Relaxed structures: Pm-3m LuPd(111) on P63mc AlN(11-20)

4 cells of LuPd(111) on 3 of AlN(11-20), with [10-1] along [0001]; the film is strained by +3.5% and −3.1% in the plane and +0.1% along its normal. The learned potential PET-MAD placed the film on the substrate, for up to three pairs of terminations. DFT then relaxed up to 6 Å on each side of the interface, with the rest of the substrate held and the rest of the film rigid, and the same atoms of each slab alone.

The interface (72 Al, 24 Lu, 72 N and 24 Pd atoms), relaxed in r2SCAN+rVV10:
192
Lattice="4.9718 0 0 0 16.1163 0 0 0 43.2" pbc="T T F"
N 3.107 0.896 7.014
N 0.623 4.478 7.015
N 3.107 6.269 7.014
N 0.623 9.85 7.015
N 3.107 11.641 7.014
N 0.623 15.223 7.015
Al 4.869 0.734 7.185
Al 2.385 4.64 7.182
Al 4.869 6.106 7.185
Al 2.385 10.012 7.182
Al 4.869 11.478 7.185
Al 2.385 15.384 7.182
N 0.591 1.79 8.534
Al 2.488 1.804 8.497
Al 0.001 3.568 8.496
N 3.077 3.582 8.533
N 0.591 7.162 8.534
Al 2.488 7.176 8.497
Al 0.001 8.94 8.496
N 3.077 8.954 8.533
N 0.591 12.534 8.534
Al 2.488 12.548 8.497
Al 0.001 14.312 8.496
N 3.077 14.327 8.533
N 3.063 0.905 10.09
Al 4.963 0.891 10.109
N 0.577 4.468 10.089
Al 2.478 4.482 10.108
N 3.063 6.277 10.09
Al 4.963 6.263 10.109
N 0.577 9.84 10.089
Al 2.478 9.854 10.108
N 3.063 11.649 10.09
Al 4.963 11.635 10.109
N 0.577 15.212 10.089
Al 2.478 15.226 10.108
N 0.582 1.79 11.642
Al 2.478 1.794 11.644
N 3.068 3.582 11.642
Al 4.963 3.579 11.644
N 0.582 7.162 11.642
Al 2.478 7.166 11.644
N 3.068 8.954 11.642
Al 4.963 8.951 11.644
N 0.582 12.534 11.642
Al 2.478 12.538 11.644
N 3.068 14.326 11.642
Al 4.963 14.323 11.644
N 3.066 0.895 13.191
Al 4.963 0.895 13.191
N 0.58 4.477 13.191
Al 2.478 4.477 13.191
N 3.066 6.267 13.191
Al 4.963 6.267 13.191
N 0.58 9.849 13.191
Al 2.478 9.849 13.191
N 3.066 11.64 13.191
Al 4.963 11.64 13.191
N 0.58 15.221 13.191
Al 2.478 15.221 13.191
N 0.58 1.791 14.741
Al 2.478 1.791 14.741
N 3.066 3.581 14.741
Al 4.963 3.581 14.741
N 0.58 7.163 14.741
Al 2.478 7.163 14.741
N 3.066 8.954 14.741
Al 4.963 8.954 14.741
N 0.58 12.535 14.741
Al 2.478 12.535 14.741
N 3.066 14.326 14.741
Al 4.963 14.326 14.741
N 3.066 0.895 16.292
Al 4.963 0.895 16.292
N 0.58 4.477 16.292
Al 2.478 4.477 16.292
N 3.066 6.267 16.292
Al 4.963 6.267 16.292
N 0.58 9.849 16.292
Al 2.478 9.849 16.292
N 3.066 11.64 16.292
Al 4.963 11.64 16.292
N 0.58 15.221 16.292
Al 2.478 15.221 16.292
N 0.58 1.791 17.843
Al 2.478 1.791 17.843
N 3.066 3.581 17.843
Al 4.963 3.581 17.843
N 0.58 7.163 17.843
Al 2.478 7.163 17.843
N 3.066 8.954 17.843
Al 4.963 8.954 17.843
N 0.58 12.535 17.843
Al 2.478 12.535 17.843
N 3.066 14.326 17.843
Al 4.963 14.326 17.843
N 3.054 0.893 19.398
Al 4.95 0.893 19.378
N 0.57 4.485 19.392
Al 2.466 4.488 19.384
N 3.067 6.276 19.394
Al 4.963 6.277 19.394
Al 2.497 9.85 19.41
N 0.598 9.853 19.395
Al 0.008 11.642 19.413
N 3.078 11.646 19.413
N 0.578 15.22 19.387
Al 2.473 15.217 19.387
N 0.55 1.808 20.908
Al 2.442 1.807 20.933
N 3.031 3.589 20.933
Al 4.926 3.594 20.934
N 0.599 7.169 20.936
Al 0.03 8.959 20.948
N 3.07 14.325 20.933
Al 4.963 14.319 20.927
Al 2.494 7.176 20.951
N 3.104 8.966 20.972
N 0.597 12.53 20.988
Al 2.501 12.525 20.982
Al 4.914 0.936 22.444
N 0.589 15.279 22.442
N 3.026 0.918 22.507
N 0.523 4.479 22.496
Al 2.412 4.5 22.467
Al 0.008 6.27 22.501
N 3.09 6.258 22.478
N 0.665 9.86 22.503
Al 2.479 15.242 22.475
Al 2.564 9.819 22.577
Al 0.042 11.639 22.579
N 3.116 11.618 22.564
N 0.489 1.883 23.938
N 3.15 14.278 23.916
Al 0.019 14.362 23.94
Al 2.369 1.83 24.037
N 2.916 3.608 24.008
Al 4.776 3.646 24.045
N 0.715 7.121 23.992
Al 0.136 8.857 23.975
Al 2.566 7.12 24.074
N 3.213 8.905 24.115
N 0.626 12.597 24.11
Al 2.512 12.557 24.063
Pd 2.175 15.1 25.645
Pd 4.439 6.134 25.695
Lu 0.108 0.976 25.8
Pd 1.27 10.265 25.791
Lu 2.261 4.349 25.941
Lu 3.53 9.008 26.326
Lu 0.574 12.813 26.345
Pd 2.733 1.419 26.81
Pd 4.543 3.71 27.196
Pd 3.173 11.738 27.445
Pd 1.234 7.611 27.57
Pd 0.713 15.54 27.905
Lu 3.732 6.262 28.324
Lu 3.218 14.456 28.282
Lu 0.93 10.256 28.463
Lu 1.152 2.229 28.682
Pd 1.253 5.002 29.324
Pd 3.447 8.938 29.37
Pd 0.822 12.957 29.39
Pd 3.632 0.88 29.514
Lu 3.634 3.634 30.349
Lu 3.447 11.681 30.326
Lu 1.092 7.596 30.369
Lu 1.019 15.632 30.55
Pd 1.065 2.241 31.377
Pd 3.551 6.27 31.377
Pd 1.065 10.299 31.377
Pd 3.551 14.328 31.377
Lu 3.553 0.909 32.329
Lu 1.067 4.938 32.329
Lu 3.553 8.967 32.329
Lu 1.067 12.996 32.329
Pd 3.553 3.59 33.446
Pd 1.067 7.619 33.446
Pd 3.553 11.648 33.446
Pd 1.067 15.677 33.446
Lu 1.066 2.255 34.282
Lu 3.552 6.284 34.282
Lu 1.066 10.313 34.282
Lu 3.552 14.342 34.282
Pd 3.547 0.915 35.217
Pd 1.061 4.944 35.217
Pd 3.547 8.973 35.217
Pd 1.061 13.002 35.217
Lu 3.551 3.568 36.234
Lu 1.065 7.598 36.234
Lu 3.551 11.627 36.234
Lu 1.065 15.656 36.234

The strained slab of Pm-3m LuPd(111) alone (24 Lu and 24 Pd atoms), relaxed in r2SCAN+rVV10:
48
Lattice="4.9718 0 0 0 16.1163 0 0 0 24" pbc="T T F"
Pd 0.982 2.25 6.846
Pd 3.467 6.279 6.846
Pd 0.978 10.308 6.846
Pd 3.458 14.337 6.846
Lu 3.468 1 7.367
Lu 0.981 5.029 7.367
Lu 3.463 9.058 7.367
Lu 0.973 13.087 7.367
Pd 3.466 3.672 8.463
Pd 0.978 7.701 8.463
Pd 3.46 11.73 8.463
Pd 0.98 15.759 8.463
Lu 0.981 2.337 9.437
Lu 3.466 6.366 9.437
Lu 0.977 10.395 9.437
Lu 3.464 14.424 9.437
Pd 3.466 1.003 10.286
Pd 0.98 5.032 10.286
Pd 3.462 9.061 10.286
Pd 0.978 13.09 10.286
Lu 3.467 3.672 11.332
Lu 0.98 7.701 11.332
Lu 3.466 11.73 11.332
Lu 0.98 15.759 11.332
Pd 0.98 2.323 12.33
Pd 3.466 6.352 12.33
Pd 0.98 10.381 12.33
Pd 3.466 14.41 12.33
Lu 3.468 0.991 13.283
Lu 0.982 5.02 13.283
Lu 3.468 9.049 13.283
Lu 0.982 13.078 13.283
Pd 3.468 3.671 14.399
Pd 0.982 7.7 14.399
Pd 3.468 11.73 14.399
Pd 0.982 15.759 14.399
Lu 0.981 2.337 15.236
Lu 3.467 6.366 15.236
Lu 0.981 10.395 15.236
Lu 3.467 14.424 15.236
Pd 3.462 0.997 16.171
Pd 0.976 5.026 16.171
Pd 3.462 9.055 16.171
Pd 0.976 13.084 16.171
Lu 3.466 3.651 17.187
Lu 0.98 7.679 17.187
Lu 3.466 11.709 17.187
Lu 0.98 15.738 17.187

The interface (72 Al, 24 Lu, 72 N and 24 Pd atoms), relaxed in r2SCAN+rVV10:
192
Lattice="4.9718 0 0 0 16.1163 0 0 0 43.2" pbc="T T F"
N 3.107 0.896 6.961
N 0.623 4.478 6.962
N 3.107 6.269 6.961
N 0.623 9.85 6.962
N 3.107 11.641 6.961
N 0.623 15.223 6.962
Al 4.869 0.734 7.132
Al 2.385 4.64 7.129
Al 4.869 6.106 7.132
Al 2.385 10.012 7.129
Al 4.869 11.478 7.132
Al 2.385 15.384 7.129
Al 2.488 1.804 8.444
Al 0.001 3.568 8.443
Al 2.488 7.176 8.444
Al 0.001 8.94 8.443
Al 2.488 12.548 8.444
Al 0.001 14.312 8.443
N 0.591 1.79 8.482
N 3.077 3.582 8.48
N 0.591 7.162 8.482
N 3.077 8.954 8.48
N 0.591 12.534 8.482
N 3.077 14.327 8.48
N 3.063 0.905 10.037
N 0.577 4.468 10.037
N 3.063 6.277 10.037
N 0.577 9.84 10.037
N 3.063 11.649 10.037
N 0.577 15.212 10.037
Al 4.963 0.891 10.056
Al 2.478 4.482 10.055
Al 4.963 6.263 10.056
Al 2.478 9.854 10.055
Al 4.963 11.635 10.056
Al 2.478 15.226 10.055
N 0.582 1.79 11.59
Al 2.478 1.794 11.592
N 3.068 3.582 11.589
Al 4.963 3.579 11.591
N 0.582 7.162 11.59
Al 2.478 7.166 11.592
N 3.068 8.954 11.589
Al 4.963 8.951 11.591
N 0.582 12.534 11.59
Al 2.478 12.538 11.592
N 3.068 14.326 11.589
Al 4.963 14.323 11.591
N 3.066 0.895 13.138
Al 4.963 0.895 13.138
N 0.58 4.477 13.138
Al 2.478 4.477 13.138
N 3.066 6.267 13.138
Al 4.963 6.267 13.138
N 0.58 9.849 13.138
Al 2.478 9.849 13.138
N 3.066 11.64 13.138
Al 4.963 11.64 13.138
N 0.58 15.221 13.138
Al 2.478 15.221 13.138
N 0.58 1.791 14.689
Al 2.478 1.791 14.689
N 3.066 3.581 14.689
Al 4.963 3.581 14.689
N 0.58 7.163 14.689
Al 2.478 7.163 14.689
N 3.066 8.954 14.689
Al 4.963 8.954 14.689
N 0.58 12.535 14.689
Al 2.478 12.535 14.689
N 3.066 14.326 14.689
Al 4.963 14.326 14.689
N 3.066 0.895 16.24
Al 4.963 0.895 16.24
N 0.58 4.477 16.24
Al 2.478 4.477 16.24
N 3.066 6.267 16.24
Al 4.963 6.267 16.24
N 0.58 9.849 16.24
Al 2.478 9.849 16.24
N 3.066 11.64 16.24
Al 4.963 11.64 16.24
N 0.58 15.221 16.24
Al 2.478 15.221 16.24
N 0.58 1.791 17.79
Al 2.478 1.791 17.79
N 3.066 3.581 17.79
Al 4.963 3.581 17.79
N 0.58 7.163 17.79
Al 2.478 7.163 17.79
N 3.066 8.954 17.79
Al 4.963 8.954 17.79
N 0.58 12.535 17.79
Al 2.478 12.535 17.79
N 3.066 14.326 17.79
Al 4.963 14.326 17.79
N 0.586 4.468 19.347
Al 2.482 4.47 19.337
N 0.586 9.854 19.324
Al 2.48 9.852 19.328
N 3.065 11.64 19.333
Al 4.958 11.644 19.321
N 3.064 0.901 19.357
Al 4.963 0.898 19.354
Al 0 6.258 19.355
N 3.07 6.265 19.358
N 0.575 15.221 19.357
Al 2.475 15.226 19.351
Al 4.971 8.931 20.839
N 0.578 1.769 20.924
Al 2.481 1.774 20.934
Al 0.001 3.568 20.902
N 3.077 3.576 20.879
N 0.592 7.151 20.922
Al 2.494 7.162 20.918
N 3.083 8.945 20.859
N 0.576 12.545 20.853
Al 2.467 12.554 20.87
N 3.054 14.339 20.908
Al 4.952 14.333 20.92
N 0.616 4.513 22.434
Al 2.502 4.495 22.405
N 0.624 9.841 22.367
Al 2.507 9.861 22.405
N 3.068 11.627 22.386
Al 4.947 11.612 22.351
N 3.066 0.859 22.505
Al 4.963 0.871 22.505
Al 0.023 6.279 22.517
N 3.089 6.297 22.521
N 0.563 15.179 22.532
Al 2.466 15.186 22.509
Al 4.957 8.848 23.776
N 3.119 3.563 23.878
N 3.175 9.039 23.906
N 0.555 12.399 23.904
N 0.612 1.846 23.962
Al 2.494 1.803 24.045
Al 0.027 3.629 23.971
Al 2.423 12.414 23.975
N 3.042 14.207 23.987
Al 4.928 14.168 24.04
N 0.634 7.178 24.095
Al 2.516 7.343 24.062
Lu 2.743 4.797 25.57
Lu 4.86 11.19 25.591
Lu 0.223 1.657 26.055
Lu 2.689 14.446 26.099
Lu 0.321 7.182 26.405
Pd 2.892 8.699 26.6
Pd 0.238 4.341 26.797
Pd 2.699 0.834 27.053
Pd 0.208 13.208 27.134
Lu 2.511 11.345 27.813
Pd 2.686 6.011 28.07
Lu 2.686 3.261 28.199
Lu 0.162 15.507 28.242
Pd 0.092 9.909 28.384
Pd 2.612 13.998 28.947
Pd 0.202 2.073 28.954
Lu 2.657 8.406 29.415
Lu 0.196 4.996 29.612
Lu 0.089 12.524 29.825
Lu 2.648 0.586 29.981
Pd 2.58 11.16 30.704
Pd 2.591 3.244 30.918
Pd 0.151 7.357 30.918
Pd 0.154 15.248 30.917
Lu 0.154 1.895 31.765
Lu 2.64 5.923 31.765
Lu 0.154 9.953 31.765
Lu 2.64 13.982 31.765
Pd 2.636 0.535 32.835
Pd 0.15 4.564 32.835
Pd 2.636 8.594 32.835
Pd 0.15 12.623 32.835
Lu 2.637 3.235 33.676
Lu 0.151 7.264 33.676
Lu 2.637 11.293 33.676
Lu 0.151 15.322 33.676
Pd 0.153 1.903 34.652
Pd 2.639 5.932 34.652
Pd 0.153 9.961 34.652
Pd 2.639 13.99 34.652
Lu 2.641 0.555 35.773
Lu 0.156 4.584 35.773
Lu 2.641 8.614 35.773
Lu 0.156 12.643 35.773
Pd 2.638 3.324 36.314
Pd 0.152 7.353 36.314
Pd 2.638 11.382 36.314
Pd 0.152 15.411 36.314

The strained slab of Pm-3m LuPd(111) alone (24 Lu and 24 Pd atoms), relaxed in r2SCAN+rVV10:
48
Lattice="4.9718 0 0 0 16.1163 0 0 0 24" pbc="T T F"
Lu 0.007 1.908 6.838
Lu 2.493 5.937 6.838
Lu 0.007 9.966 6.838
Lu 2.493 13.995 6.838
Pd 2.493 0.524 7.835
Pd 0.007 4.553 7.835
Pd 2.493 8.582 7.835
Pd 0.007 12.611 7.835
Lu 2.494 3.219 8.743
Lu 0.008 7.249 8.743
Lu 2.494 11.277 8.743
Lu 0.008 15.307 8.743
Pd 0.008 1.878 9.618
Pd 2.494 5.907 9.618
Pd 0.008 9.936 9.618
Pd 2.494 13.965 9.618
Lu 2.497 0.545 10.691
Lu 0.011 4.574 10.691
Lu 2.497 8.603 10.691
Lu 0.011 12.632 10.691
Pd 2.499 3.251 11.606
Pd 0.014 7.28 11.606
Pd 2.499 11.309 11.606
Pd 0.014 15.338 11.606
Lu 0.015 1.891 12.63
Lu 2.5 5.92 12.63
Lu 0.015 9.95 12.63
Lu 2.5 13.979 12.63
Pd 2.497 0.532 13.699
Pd 0.011 4.561 13.699
Pd 2.497 8.59 13.699
Pd 0.011 12.619 13.699
Lu 2.498 3.232 14.54
Lu 0.012 7.261 14.54
Lu 2.498 11.29 14.54
Lu 0.012 15.319 14.54
Pd 0.014 1.899 15.517
Pd 2.5 5.929 15.517
Pd 0.014 9.958 15.517
Pd 2.5 13.987 15.517
Lu 2.502 0.552 16.638
Lu 0.016 4.581 16.638
Lu 2.502 8.61 16.638
Lu 0.016 12.639 16.638
Pd 2.499 3.321 17.179
Pd 0.013 7.35 17.179
Pd 2.499 11.379 17.179
Pd 0.013 15.408 17.179
